Relaxed point defects in Mg4SSe3 (P-43m)

Each is one defect in a periodic cell, named by the atoms that it adds and removes. Nearby atoms may have rearranged, and its site needn't be the most stable one. Unless it was free, the lattice is the bulk crystal's, which may come from another functional.

One Mg vacancy (Mg31S8Se24, net moment 2 μB), relaxed in r2SCAN+rVV10:
63
Lattice="11.7139 0 0 0 11.7139 0 11.7139 11.7139 11.7139" pbc="T T T"
S 5.851 5.851 0.012
Se 2.908 2.908 0.093
Mg 7.298 1.426 1.426
Mg 10.327 4.39 1.383
Mg 1.426 7.298 1.426
Mg 7.282 7.282 1.439
Mg 4.39 10.327 1.383
Mg 10.315 10.315 1.359
Mg 4.44 4.44 1.469
Se 5.887 2.939 2.939
Se 11.807 2.908 2.908
Se 8.822 5.831 2.916
Se 2.939 5.887 2.939
Se 5.831 8.822 2.916
Se 11.699 8.792 2.913
Se 8.792 11.699 2.913
Se 2.908 11.807 2.908
Mg 7.307 4.438 4.438
Mg 13.183 4.44 4.44
Mg 4.438 7.307 4.438
Mg 10.303 7.282 4.423
Mg 7.282 10.303 4.423
Mg 13.097 10.327 4.39
Mg 10.327 13.097 4.39
Mg 4.44 13.183 4.44
Se 8.775 8.775 5.839
Se 14.63 8.822 5.831
Se 8.822 14.63 5.831
S 5.858 5.858 5.858
S 11.726 5.851 5.851
S 5.851 11.726 5.851
S 11.712 11.712 5.871
Se 14.653 14.653 5.887
Mg 7.283 7.283 7.283
Mg 13.153 7.282 7.282
Mg 10.275 10.275 7.282
Mg 16.137 10.303 7.282
Mg 13.14 13.14 7.298
Mg 7.282 13.153 7.282
Mg 10.303 16.137 7.282
Mg 16.152 16.152 7.307
Se 11.708 8.767 8.767
Se 17.553 8.775 8.775
Se 8.767 11.708 8.767
Se 14.627 11.699 8.792
Se 11.699 14.627 8.792
Se 17.545 14.63 8.822
Se 14.63 17.545 8.822
Se 8.775 17.553 8.775
Mg 13.073 10.315 10.315
Mg 18.996 10.275 10.275
Mg 10.315 13.073 10.315
Mg 16.104 13.097 10.327
Mg 13.097 16.104 10.327
Mg 18.996 16.137 10.303
Mg 10.275 18.996 10.275
Mg 16.137 18.996 10.303
S 11.702 11.702 11.702
S 17.585 11.712 11.712
Se 20.506 14.627 11.699
S 11.712 17.585 11.712
Se 14.627 20.506 11.699
Se 20.48 20.48 11.708
